La4Sc4SeS (C2/m)

La4Sc4SeS was derived from La2Al2Se (R-3m; itself a constructed crystal) by replacing 50% of the Se by S in an ordered pattern, then replacing Al by Sc.

The geometry is from r2SCAN (500 eV cutoff) under symmetry constraints. Values from the hybrid HSE06, PBEsol and the hybrid HISS+SOC follow a separate relaxation.

Computing times, on virtual CPUs of a shared AMD EPYC server
Method | k-points | One run
r2SCAN | 7×4×7 | 2.4 min on 1 CPU
PBEsol | 7×4×7 | 88 s on 1 CPU
r2SCAN+rVV10 | 7×4×7 | 65 s on 1 CPU
HSE06 | 7×4×7 | 74 s on 8 CPUs
HISS+SOC | 7×4×7 | 7.6 min on 16 CPUs
One run is the wall time to compute the 10-atom cell from scratch, at fixed geometry with those k-points, plus any analysis of its bands, orbitals and charges, which differs between methods.

The cell's proportions changed by 78% as it relaxed. The formation energy's elemental references include the S8 molecule. HSE06 tends to make a metal's bands too wide and its moments too large, so a GGA is often nearer to measurement. HISS+SOC tends to make a metal's bands too wide and its moments too large, so a GGA is often nearer to measurement. HISS is a doubly range-separated hybrid on PBE, with exact exchange only at middle range. The density of states is a broadened average over interpolated bands, and can be 20% or more from the value at the Fermi level itself.

Property | Method and value
Formation energy (eV/atom) | r2SCAN gives −0.616, HSE06 gives −0.582, PBEsol gives −0.555
Volume per atom (Å³) | r2SCAN gives 28.07, HSE06 gives 28.35, PBEsol gives 26.33, HISS+SOC gives 28.97
Bulk modulus (GPa) | PBEsol gives 49
Density of states at E_F (states/eV per atom) | r2SCAN gives 1.74, HSE06 gives 1.36, PBEsol gives 1.76, HISS+SOC gives 1.22
Shear modulus (GPa) | PBEsol gives 11
Debye temperature from elasticity (K) | PBEsol gives 165
Highest phonon at Γ (cm⁻¹) | r2SCAN gives 352, PBEsol gives 361

It has no band gap in r2SCAN, and the states at the Fermi level are mainly Sc d and La d. It has none in HSE06 or HISS+SOC either.

At 0 K, PBEsol finds no imaginary vibration at the zone centre.

Monoclinic, C2/m (No. 12), with a = 11.365 Å, b = 5.476 Å, c = 9.372 Å, β = 105.8°
Sc 4i (0.2279, 0, 0.079), 4i (0.2619, 0, 0.424)
S 2a (0, 0, 0)
Se 2d (0, 1/2, 1/2)
La 4i (0.0765, 0, 0.702), 4i (0.5838, 0, 0.186)